Relaxed structures: amorphous In78Hf22 oxide

A learned potential made each cell by melting and quenching, and DFT then relaxed it at 0 K.

A cell of the glass, with its volume free (Hf8In30O61), relaxed in r2SCAN+rVV10:
99
Lattice="10.9899 0 0 0 10.9899 0 0 0 10.9899" pbc="T T T"
O 3.874 0.353 0.17
O 7.812 4.701 0.281
O 1.644 9.849 0.293
Hf 8.124 0.066 0.773
O 5.341 3.256 0.935
O 10.418 5.698 0.937
O 4.842 8.897 0.905
O 9.919 2.998 1.232
O 5.089 6.095 1.175
O 1.716 1.735 1.424
Hf 3.355 3.001 1.513
O 10.048 10.526 1.48
O 1.972 4.426 1.579
Hf 6.339 7.644 1.57
O 7.194 9.522 1.734
Hf 5.275 10.679 1.807
O 2.212 7.218 1.86
In 8.838 4.79 2.1
O 8.219 6.973 2.128
In 10.818 1.406 2.218
O 7.228 1.19 2.328
In 1.671 9.145 2.339
O 4.378 1.464 2.632
In 0.724 5.851 2.606
In 3.737 6.101 2.689
O 3.537 9.77 3.046
In 6.004 2.936 3.063
O 4.09 4.081 3.32
O 5.421 7.211 3.535
In 9.156 8.117 3.508
O 7.341 4.458 3.571
O 0.253 7.83 3.599
O 1.045 10.934 3.556
O 10.191 4.812 3.697
O 5.897 10.25 3.803
In 3.046 0.563 4.024
O 9.809 1.586 4.075
In 7.551 0.357 4.278
O 2.215 5.693 4.318
O 9.056 9.942 4.524
In 9.026 3.437 4.878
In 4.693 8.91 4.878
O 7.035 2.186 5.067
O 3.221 2.289 5.12
In 6.584 6.003 5.132
Hf 10.723 0.02 5.178
O 8.423 7.148 5.187
Hf 3.241 4.263 5.479
In 1.271 7.168 5.516
O 4.079 10.784 5.751
O 5.12 4.466 5.971
O 2.799 8.46 6.056
O 0.035 9.185 6.138
O 5.602 7.544 6.229
O 1.427 0.651 6.324
O 7.795 4.59 6.318
O 10.5 3.763 6.396
In 9.174 8.29 6.739
O 9.917 0.901 6.76
Hf 3.467 1.193 6.961
O 2.671 5.743 6.979
In 6.512 3.044 7.064
O 10.88 6.748 7.054
O 2.509 3.101 7.285
In 9.404 5.266 7.388
In 0.439 2.326 7.494
In 1.557 9.773 7.52
O 7.961 9.825 7.492
In 4.076 7.301 7.63
O 5.088 1.735 7.923
O 8.098 2.069 8.086
O 8.353 7.016 8.258
Hf 8.985 0.288 8.469
O 2.816 0.117 8.616
In 3.159 4.36 8.793
O 2.368 8.269 8.815
O 5.02 8.858 8.789
O 10.923 10.519 8.811
In 0.966 6.768 8.877
In 7.019 8.575 9.019
O 4.569 5.804 9.071
O 6.34 3.552 9.282
O 9.739 4.644 9.346
O 0.582 2.302 9.566
O 1.562 5.119 9.771
In 8.364 3.141 9.948
O 10.533 7.662 10.021
In 5.209 1.855 10.085
O 8.493 9.768 10.103
In 3.626 9.397 10.232
O 3.309 2.88 10.349
In 1.962 0.98 10.412
O 8.996 1.238 10.352
In 8.961 6.404 10.449
In 5.825 5.095 10.586
O 6.995 7.2 10.642
In 10.644 9.565 10.64
O 6.316 0.364 10.968
In 0.377 3.971 10.985

A cell of the glass, with its volume free (Hf8In30O61), relaxed in r2SCAN+rVV10:
99
Lattice="10.997 0 0 0 10.997 0 0 0 10.997" pbc="T T T"
O 3.352 0.019 0.122
O 9.233 1.745 0.082
In 5.016 6.547 0.345
O 8.842 7.038 0.282
O 1.422 9.398 0.494
O 5.785 2.548 0.794
O 0.398 4.037 0.79
O 9.728 9.572 0.846
O 4.069 8.349 0.999
In 7.803 8.791 0.977
O 6.465 10.344 0.994
O 0.864 1.18 1.055
Hf 9.822 5.368 1.07
O 3.107 2.998 1.281
O 8.283 4.057 1.445
O 3.24 5.626 1.359
O 0.276 7.02 1.465
In 9.727 0.635 1.738
Hf 2.237 10.796 1.892
In 2.394 7.458 2.022
O 5.926 5.788 2.07
In 5.965 0.904 2.205
Hf 1.297 2.936 2.268
In 4.668 4.093 2.287
O 4.079 0.004 2.709
In 10.327 8.568 2.835
O 8.132 8.279 2.935
O 10.367 2.358 2.986
O 1.613 9.218 2.995
O 9.407 5.554 3.095
O 7.858 1.253 3.16
O 1.838 1.313 3.418
In 8.598 3.389 3.376
O 5.13 2.269 3.532
In 7.344 6.464 3.47
O 10.041 10.535 3.491
O 1.126 4.176 3.87
O 2.889 6.933 4.065
O 4.256 4.438 4.343
O 7.118 4.447 4.392
In 3.516 0.972 4.6
O 0.041 7.631 4.557
In 10.766 5.607 4.78
In 8.631 0.186 4.902
In 0.248 2.478 4.942
In 1.909 8.594 5.017
O 5.836 7.028 5.101
Hf 5.731 3.13 5.228
O 9.669 3.844 5.421
O 3.233 10.135 5.385
Hf 4.028 6.068 5.456
O 8.581 6.995 5.492
O 7.267 1.914 5.987
O 10.03 1.186 6.147
O 1.794 1.874 6.116
O 8.551 9.621 6.238
O 4.505 1.884 6.287
In 7.438 5.556 6.297
In 6.856 8.468 6.37
O 0.612 9.469 6.419
O 5.588 4.658 6.58
O 3.262 7.68 6.683
In 10.074 8.104 6.671
O 0.324 6.216 6.85
O 5.856 10.195 6.937
In 0.709 0.343 7.179
In 8.9 2.72 7.244
O 3.091 4.968 7.154
In 3.887 9.723 7.268
In 2.896 2.751 7.63
In 6.049 1.16 7.834
O 8.422 4.834 7.886
O 6.649 6.946 7.861
O 2.737 0.349 8.141
In 2.149 6.769 8.215
O 10.744 3.042 8.278
In 10.46 5.121 8.44
In 5.014 4.943 8.525
O 9.455 7.489 8.694
O 7.573 2.228 8.765
O 4.716 2.878 8.76
O 1.105 8.482 8.941
O 0.306 0.208 9.229
O 3.74 9.005 9.223
Hf 7.86 6.434 9.479
O 5.382 0.324 9.611
O 2.176 2.853 9.694
O 3.669 5.995 9.692
Hf 1.978 10.113 9.708
O 0.861 5.941 9.76
O 6.356 5.119 10.142
In 0.082 2.088 10.151
O 9.152 4.836 10.186
In 4.129 1.924 10.544
O 6.46 8.006 10.461
In 10.782 8.09 10.546
In 7.622 3.127 10.673
Hf 5.026 9.635 10.667
In 2.23 4.706 10.76

A cell of the glass, with its volume free (Hf8In30O61), relaxed in r2SCAN+rVV10:
99
Lattice="10.9353 0 0 0 10.9353 0 0 0 10.9353" pbc="T T T"
O 9.766 2.53 0.066
In 3.801 4.062 0.065
Hf 9.3 0.573 0.25
O 2.412 9.792 0.34
O 1.137 7.053 0.486
In 2.025 0.933 0.557
In 8.679 4.558 0.623
O 7.478 6.341 0.722
Hf 0.41 9.004 0.747
In 6.161 1.786 0.791
O 1.889 3.1 0.778
In 8.038 8.337 1.015
O 0.124 0.125 1.059
In 4.571 9.547 1.053
O 4.477 5.557 1.374
O 10.416 5.044 1.619
In 2.868 6.946 1.671
O 7.978 0.719 1.751
O 7.244 3.407 1.847
O 4.58 2.844 1.908
O 9.801 8.327 2.056
O 5.249 0.227 2.173
In 0.957 3.962 2.439
O 2.505 0.579 2.495
O 1.357 8.397 2.459
O 6.903 8.635 2.739
O 3.962 8.411 2.837
In 5.635 4.357 2.972
In 10.829 6.776 2.992
O 1.812 5.749 3.137
Hf 4.016 1.593 3.449
In 8.061 1.901 3.462
O 8.991 5.848 3.654
In 2.264 9.7 3.704
O 2.027 2.797 3.766
O 10.02 2.787 3.756
In 6.473 10.247 3.909
In 7.483 7.116 3.98
O 5.726 6.07 4.109
O 0.275 10.415 4.075
In 0.579 1.412 4.276
O 5.841 1.226 4.494
O 8.425 10.931 4.487
O 4.366 3.336 4.588
O 7.253 3.404 4.696
In 4.158 7.241 4.682
O 3.273 0.265 4.85
O 10.852 7.827 4.869
In 9.167 4.343 5.002
Hf 9.772 9.52 5.167
O 5.511 8.89 5.361
O 2.714 8.539 5.49
In 2.28 3.746 5.631
O 8.183 8.246 5.561
O 0.323 4.847 5.874
O 2.959 5.791 5.93
Hf 5.658 2.675 6.122
O 1.095 1.878 6.218
In 1.287 7.132 6.261
In 4.021 10.135 6.435
O 5.506 4.716 6.752
O 8.417 5.189 6.789
O 10.594 10.195 6.854
In 6.699 8.232 7.056
O 5.199 0.855 7.249
O 3.574 3.105 7.231
O 7.159 2.8 7.458
In 10.213 5.02 7.711
Hf 0.622 0.862 7.831
O 10.709 7.163 7.8
In 3.706 5.269 7.895
O 2.445 10.647 7.905
O 7.841 9.652 8.041
O 10.487 2.864 8.144
Hf 6.901 4.868 8.147
O 4.84 8.989 8.072
O 2.629 7.282 8.233
O 6.904 6.856 8.569
In 9.808 9.163 8.593
In 3.756 1.512 8.662
In 8.561 2.23 8.846
O 9.929 0.504 9.103
In 6.237 10.364 9.167
Hf 2.97 9.102 9.315
O 1.705 1.608 9.482
O 2.282 4.719 9.469
O 5.095 5.118 9.471
In 1.059 6.587 9.488
O 0.822 8.971 9.546
O 7.806 4.017 9.737
O 10.409 5.187 9.763
In 0.571 3.41 10.043
O 4.322 10.692 10.001
O 7.368 0.95 10.124
O 4.727 2.396 10.25
In 5.762 6.811 10.518
O 9.384 9.394 10.698
O 3.905 7.814 10.753
O 6.345 8.955 10.866
